Relaxed structures: Fm-3m ThGe(100) on I41md TaP(001)

5 cells of ThGe(100) on 8 of TaP(001), with [031] along [1-10]; the film is strained by −2.3% and −2.3% in the plane and +0.4% along its normal. The learned potential PET-MAD placed the film on the substrate, for up to three pairs of terminations. DFT then relaxed up to 6 Å on each side of the interface, with the rest of the substrate held and the rest of the film rigid, and the same atoms of each slab alone.

The interface (20 Ge, 40 P, 40 Ta and 20 Th atoms), relaxed in r2SCAN+rVV10:
120
Lattice="6.6354 6.6354 0 -6.6354 6.6354 0 0 0 38.4" pbc="T T F"
P -1.655 4.965 7.202
P 1.663 4.965 7.202
P -4.973 8.282 7.202
P -1.655 8.282 7.202
P 1.663 8.282 7.202
P 4.98 8.282 7.202
P -1.655 11.6 7.202
P 1.663 11.6 7.202
Ta 0.007 3.304 8.117
Ta -3.311 6.622 8.117
Ta 0.007 6.622 8.117
Ta 3.324 6.622 8.117
Ta -3.311 9.94 8.117
Ta 0.007 9.94 8.117
Ta 3.324 9.94 8.117
Ta 0.007 13.258 8.117
P 0.003 1.648 10.056
P -3.315 4.966 10.056
P 0.003 4.966 10.056
P 3.32 4.966 10.056
P -3.315 8.284 10.056
P 0.003 8.284 10.056
P 3.32 8.284 10.056
P 0.003 11.601 10.056
Ta -1.658 3.307 11.022
Ta 1.66 3.307 11.022
Ta -4.976 6.625 11.022
Ta -1.658 6.625 11.022
Ta 1.66 6.625 11.022
Ta 4.978 6.625 11.022
Ta -1.658 9.943 11.022
Ta 1.66 9.943 11.022
P 0 0 12.897
P -3.318 3.318 12.897
P 0 3.318 12.897
P 3.318 3.318 12.897
P -3.318 6.635 12.897
P 0 6.635 12.897
P 3.318 6.635 12.897
P 0 9.953 12.897
Ta -1.659 1.659 13.841
Ta 1.659 1.659 13.841
Ta -4.977 4.976 13.841
Ta -1.659 4.976 13.841
Ta 1.659 4.976 13.841
Ta 4.976 4.976 13.841
Ta -1.659 8.294 13.841
Ta 1.659 8.294 13.841
P -1.678 3.302 15.726
P 1.669 3.321 15.716
P -4.965 6.625 15.74
P -1.674 6.621 15.728
P 1.654 6.634 15.72
P 4.993 6.648 15.726
P -1.634 9.969 15.728
P 1.65 9.96 15.747
Ta 0.025 1.667 16.662
Ta -3.321 4.96 16.711
Ta -0.03 4.968 16.653
Ta 3.35 4.987 16.658
Ta -3.3 8.301 16.658
Ta -0.007 8.284 16.668
Ta 3.293 8.286 16.677
Ta 0.01 11.631 16.707
P 1.655 4.994 18.451
P -1.648 1.657 18.552
P -1.662 4.841 18.604
P 4.99 5.107 18.604
P -4.873 8.275 18.559
P -1.649 8.294 18.568
P 1.544 8.301 18.613
P 1.663 11.605 18.692
Ta 3.362 3.411 19.349
Ta 0.116 3.245 19.431
Ta -0.058 6.527 19.426
Ta -3.241 6.61 19.444
Ta 3.24 6.707 19.437
Ta 0.035 0.089 19.458
Ta 3.293 9.858 19.464
Ta -0.091 9.986 19.488
Ge 1.744 4.974 21.124
Ge 0.235 1.144 21.845
Ge -2.073 6.523 21.831
Th -4.856 4.992 21.917
Ge 3.344 8.82 21.853
Ge -0.932 10.087 21.975
Th 0.686 7.695 22.144
Th -3.686 8.934 22.14
Th -0.923 3.89 22.201
Th 4.485 6.064 22.18
Th 0.457 1 25.039
Ge -4.837 4.987 24.998
Th -2.198 6.323 25.029
Th 3.116 8.958 25.046
Th -0.856 10.288 25.048
Ge -0.859 3.657 25.109
Th 1.796 4.983 25.132
Ge 4.436 6.313 25.107
Ge 0.461 7.618 25.095
Ge -3.525 8.971 25.087
Ge 0.464 1.001 28.11
Th -0.858 3.652 28.084
Th -4.839 4.979 28.084
Ge 1.791 4.982 28.11
Ge -2.19 6.309 28.11
Th 4.45 6.306 28.084
Th 0.469 7.633 28.084
Th -3.512 8.96 28.084
Ge 3.118 8.963 28.11
Ge -0.863 10.29 28.11
Th 0.471 0.997 31.05
Th 1.798 4.978 31.05
Th -2.183 6.305 31.05
Th 3.125 8.959 31.05
Th -0.856 10.286 31.05
Ge -0.856 3.651 31.245
Ge -4.838 4.978 31.245
Ge 4.452 6.305 31.245
Ge 0.471 7.632 31.245
Ge -3.51 8.96 31.245

The strained slab of Fm-3m ThGe(100) alone (20 Ge and 20 Th atoms), relaxed in r2SCAN+rVV10:
40
Lattice="6.6354 6.6354 0 -6.6354 6.6354 0 0 0 22.4" pbc="T T F"
Ge 0.677 0.821 6.577
Ge 2.004 4.803 6.577
Ge -1.977 6.13 6.577
Ge 3.331 8.784 6.577
Ge -0.65 10.111 6.577
Th -0.65 3.475 6.711
Th -4.631 4.803 6.711
Th 4.659 6.13 6.711
Th 0.677 7.457 6.711
Th -3.304 8.784 6.711
Th 0.678 0.821 9.661
Ge -0.65 3.476 9.671
Ge -4.631 4.803 9.671
Th 2.005 4.803 9.661
Th -1.977 6.13 9.661
Ge 4.659 6.13 9.671
Ge 0.677 7.457 9.671
Ge -3.304 8.784 9.671
Th 3.332 8.784 9.661
Th -0.649 10.111 9.661
Ge 0.675 0.823 12.717
Th -0.647 3.474 12.691
Th -4.629 4.801 12.691
Ge 2.002 4.804 12.717
Ge -1.979 6.131 12.717
Th 4.661 6.128 12.691
Th 0.68 7.455 12.691
Th -3.302 8.782 12.691
Ge 3.329 8.785 12.717
Ge -0.652 10.112 12.717
Th 0.682 0.818 15.657
Th 2.009 4.8 15.657
Th -1.972 6.127 15.657
Th 3.336 8.781 15.657
Th -0.645 10.108 15.657
Ge -0.646 3.473 15.852
Ge -4.627 4.8 15.852
Ge 4.663 6.127 15.852
Ge 0.681 7.454 15.852
Ge -3.3 8.781 15.852
